Relaxed structures: Cmcm ScGe2(021) on R3m InGaZnO4(11-20)

3 cells of ScGe2(021) on 2 of InGaZnO4(11-20), with [1-12] along [1-10-1]; the film is strained by +2.4% and −1.2% in the plane and +0.0% along its normal. The learned potential PET-MAD placed the film on the substrate, for up to three pairs of terminations. DFT then relaxed up to 6 Å on each side of the interface, with the rest of the substrate held and the rest of the film rigid, and the same atoms of each slab alone.

The interface (22 Ga, 48 Ge, 22 In, 88 O, 24 Sc and 22 Zn atoms), relaxed in r2SCAN+rVV10:
226
Lattice="1.911 8.5737 0 -11.4659 0 0 0 0 44.8" pbc="T T F"
O -7.577 4.18 6.844
O -1.844 4.18 6.844
O -7.63 7.833 6.874
O -1.897 7.833 6.874
O -5.42 2.14 6.954
O 0.313 2.14 6.954
O -9.683 5.733 6.987
O -3.95 5.733 6.987
In -9.531 3.436 7.102
In -3.798 3.436 7.102
Ga -7.837 6.018 7.116
Ga -2.104 6.018 7.116
Zn -11.1 0.28 7.213
Zn -5.367 0.28 7.213
O -8.553 2 8.515
O -2.82 2 8.515
In -6.665 3.05 8.515
In -0.932 3.05 8.515
O -4.706 8.067 8.483
O 1.027 8.067 8.483
Zn -6.638 8.566 8.496
Zn -0.905 8.566 8.496
Ga -4.809 6.088 8.596
Ga 0.924 6.088 8.596
O -6.696 6.097 8.659
O -0.963 6.097 8.659
O -4.853 4.138 8.828
O 0.88 4.138 8.828
O -5.755 1.94 10.245
O -0.022 1.94 10.245
O -7.678 4.095 10.239
O -1.945 4.095 10.239
O -7.597 8.072 10.209
O -1.864 8.072 10.209
In -9.554 2.963 10.271
In -3.821 2.963 10.271
Ga -7.65 6.053 10.276
Ga -1.917 6.053 10.276
O -9.55 6.177 10.253
O -3.817 6.177 10.253
Zn -9.534 8.552 10.265
Zn -3.801 8.552 10.265
Zn -8.599 0.006 11.901
Zn -2.867 0.006 11.901
O -8.599 1.974 11.901
O -2.867 1.974 11.901
In -6.688 3.033 11.901
In -0.956 3.033 11.901
O -10.51 4.107 11.901
O -4.777 4.107 11.901
O -6.688 6.074 11.901
Ga -4.777 6.055 11.901
O -0.956 6.074 11.901
Ga 0.956 6.055 11.901
O -4.777 8.024 11.901
O 0.956 8.024 11.901
Zn -5.733 0.006 13.556
Zn 0 0.006 13.556
O -5.733 1.974 13.556
O 0 1.974 13.556
In -9.555 3.033 13.556
In -3.822 3.033 13.556
O -7.644 4.107 13.556
O -1.911 4.107 13.556
O -9.555 6.074 13.556
Ga -7.644 6.055 13.556
O -3.822 6.074 13.556
Ga -1.911 6.055 13.556
O -7.644 8.024 13.556
O -1.911 8.024 13.556
Zn -8.599 0.006 15.211
Zn -2.867 0.006 15.211
O -8.599 1.974 15.211
O -2.867 1.974 15.211
In -6.688 3.033 15.211
In -0.956 3.033 15.211
O -10.51 4.107 15.211
O -4.777 4.107 15.211
O -6.688 6.074 15.211
Ga -4.777 6.055 15.211
O -0.956 6.074 15.211
Ga 0.956 6.055 15.211
O -4.777 8.024 15.211
O 0.956 8.024 15.211
Zn -5.733 0.006 16.866
Zn 0 0.006 16.866
O -5.733 1.974 16.866
O 0 1.974 16.866
In -9.555 3.033 16.866
In -3.822 3.033 16.866
O -7.644 4.107 16.866
O -1.911 4.107 16.866
O -9.555 6.074 16.866
Ga -7.644 6.055 16.866
O -3.822 6.074 16.866
Ga -1.911 6.055 16.866
O -7.644 8.024 16.866
O -1.911 8.024 16.866
Zn -8.599 0.006 18.521
Zn -2.867 0.006 18.521
O -8.599 1.974 18.521
O -2.867 1.974 18.521
In -6.688 3.033 18.521
In -0.956 3.033 18.521
O -10.51 4.107 18.521
O -4.777 4.107 18.521
O -6.688 6.074 18.521
Ga -4.777 6.055 18.521
O -0.956 6.074 18.521
Ga 0.956 6.055 18.521
O -4.777 8.024 18.521
O 0.956 8.024 18.521
Zn -5.698 0.031 20.136
O -5.679 1.972 20.061
O 0.01 1.986 20.145
O -3.784 6.002 20.124
O -7.704 7.991 20.109
Zn -0.003 0.036 20.165
In -9.559 3.062 20.18
In -3.805 3.075 20.203
O -7.623 4.083 20.204
Ga -7.663 6.016 20.166
Ga -1.889 6.032 20.198
O -9.566 6.05 20.18
O -1.89 8.006 20.204
O -1.856 4.098 20.262
Zn -2.677 0.098 21.622
O -4.891 7.928 21.624
Zn -6.677 8.568 21.622
O -8.612 1.895 21.777
In -6.646 2.86 21.8
Ga -4.758 5.989 21.783
O -2.82 1.988 21.852
In -0.906 2.968 21.892
O -10.464 4.143 21.892
O -4.781 4.092 21.906
O -0.895 6.132 21.86
Ga 1.027 6.068 21.888
O -6.767 6.186 21.856
O 1.035 8.025 21.876
O -5.441 1.509 22.837
O -3.467 6.357 23.105
O 0.201 1.875 23.23
Zn -3.9 8.305 23.274
O -7.554 3.877 23.409
Ga -7.625 5.672 23.444
Ga -1.816 5.709 23.425
In -9.505 2.947 23.485
O -9.438 6.193 23.54
In -4.006 2.794 23.619
Zn -0.145 0.081 23.709
O -1.916 3.889 23.774
O -6.804 6.743 24.676
O -0.76 6.337 24.8
Ge -2.181 0.601 25.12
Ge -7.393 8.563 25.058
Sc 1.172 6.326 25.454
Ge -3.879 8.447 25.613
Ge -1.835 3.345 25.729
Ge -5.671 3.611 25.785
Ge -9.575 3.629 25.998
Sc -5.711 6.421 26.34
Sc -1.906 6.527 26.498
Sc 0.081 1.481 26.708
Sc -7.632 1.583 26.772
Sc -4.012 1.61 26.789
Ge -3.739 4.473 27.203
Ge -7.633 4.494 27.328
Ge -0.024 4.461 27.372
Ge 0.013 8.111 27.538
Ge -7.734 7.918 27.596
Ge -3.889 7.972 27.924
Ge -9.567 1.648 28.723
Ge -1.937 1.758 28.701
Ge -5.8 1.783 28.788
Ge -5.731 5.273 29.143
Ge -9.565 5.28 29.189
Ge -1.96 5.266 29.157
Sc -9.591 8.132 29.755
Sc -5.815 8.117 29.805
Sc -1.886 8.127 29.764
Sc -3.826 3.301 30.047
Sc -0.021 3.273 30.011
Sc -7.685 3.31 30.055
Ge -7.668 6.171 30.759
Ge -3.846 6.171 30.759
Ge -0.024 6.171 30.759
Ge -9.579 1.112 31.149
Ge -5.757 1.112 31.149
Ge -1.935 1.112 31.149
Ge -9.579 3.483 32.077
Ge -5.757 3.483 32.077
Ge -1.935 3.483 32.077
Ge -9.579 6.998 32.467
Ge -5.757 6.998 32.467
Ge -1.935 6.998 32.467
Sc -7.669 1.292 33.131
Sc -3.847 1.292 33.131
Sc -0.025 1.292 33.131
Sc -7.668 5.011 33.447
Sc -3.846 5.011 33.447
Sc -0.024 5.011 33.447
Ge -7.669 7.878 34.106
Ge -3.847 7.878 34.106
Ge -0.025 7.878 34.106
Ge -9.58 2.739 34.557
Ge -5.758 2.739 34.557
Ge -1.936 2.739 34.557
Ge -9.579 5.069 35.509
Ge -5.757 5.069 35.509
Ge -1.935 5.069 35.509
Ge -7.665 0.194 35.925
Ge -3.843 0.194 35.925
Ge -0.021 0.194 35.925
Sc -7.666 3.118 36.611
Sc -3.844 3.118 36.611
Sc -0.022 3.118 36.611
Sc -7.668 6.783 36.808
Sc -3.846 6.783 36.808
Sc -0.024 6.783 36.808
Ge -9.573 1.035 37.384
Ge -5.751 1.035 37.384
Ge -1.929 1.035 37.384
Ge -9.58 4.951 37.95
Ge -5.758 4.951 37.95
Ge -1.936 4.951 37.95

The strained slab of Cmcm ScGe2(021) alone (48 Ge and 24 Sc atoms), relaxed in r2SCAN+rVV10:
72
Lattice="1.911 8.5737 0 -11.4659 0 0 0 0 25.92" pbc="T T F"
Ge -7.669 8.279 6.663
Ge -3.847 8.279 6.663
Ge -0.025 8.279 6.663
Ge -9.576 3.522 7.268
Ge -5.754 3.522 7.269
Ge -1.932 3.522 7.268
Sc -9.583 6.498 7.699
Sc -5.761 6.498 7.699
Sc -1.938 6.498 7.699
Sc -7.67 1.46 7.991
Sc -3.848 1.459 7.991
Sc -0.026 1.46 7.991
Ge -7.667 4.56 8.553
Ge -3.845 4.56 8.553
Ge -0.023 4.56 8.553
Ge -7.675 8.069 9.097
Ge -3.853 8.069 9.097
Ge -0.031 8.069 9.097
Ge -9.582 1.836 10.023
Ge -5.76 1.836 10.023
Ge -1.938 1.836 10.023
Ge -9.581 5.275 10.46
Ge -5.759 5.275 10.46
Ge -1.937 5.275 10.46
Sc -9.585 8.153 11.109
Sc -5.763 8.153 11.109
Sc -1.941 8.153 11.109
Sc -7.674 3.308 11.423
Sc -3.852 3.308 11.423
Sc -0.03 3.308 11.423
Ge -7.676 6.192 12.106
Ge -3.854 6.192 12.106
Ge -0.032 6.192 12.106
Ge -9.587 1.133 12.496
Ge -5.765 1.133 12.496
Ge -1.943 1.133 12.496
Ge -9.586 3.504 13.424
Ge -5.764 3.504 13.424
Ge -1.943 3.504 13.424
Ge -9.587 7.019 13.814
Ge -5.765 7.019 13.814
Ge -1.943 7.019 13.814
Sc -7.676 1.313 14.479
Sc -3.854 1.313 14.479
Sc -0.032 1.313 14.479
Sc -7.676 5.032 14.794
Sc -3.854 5.032 14.794
Sc -0.032 5.032 14.794
Ge -7.676 7.899 15.453
Ge -3.854 7.899 15.453
Ge -0.032 7.899 15.453
Ge -9.587 2.76 15.904
Ge -5.765 2.76 15.904
Ge -1.943 2.76 15.904
Ge -9.586 5.09 16.857
Ge -5.764 5.09 16.857
Ge -1.942 5.09 16.857
Ge -7.673 0.215 17.272
Ge -3.851 0.215 17.272
Ge -0.029 0.215 17.272
Sc -7.674 3.139 17.958
Sc -3.852 3.139 17.958
Sc -0.03 3.139 17.958
Sc -7.675 6.804 18.155
Sc -3.853 6.804 18.155
Sc -0.031 6.804 18.155
Ge -9.58 1.056 18.731
Ge -5.758 1.056 18.731
Ge -1.936 1.056 18.731
Ge -9.587 4.972 19.297
Ge -5.765 4.972 19.297
Ge -1.943 4.972 19.297
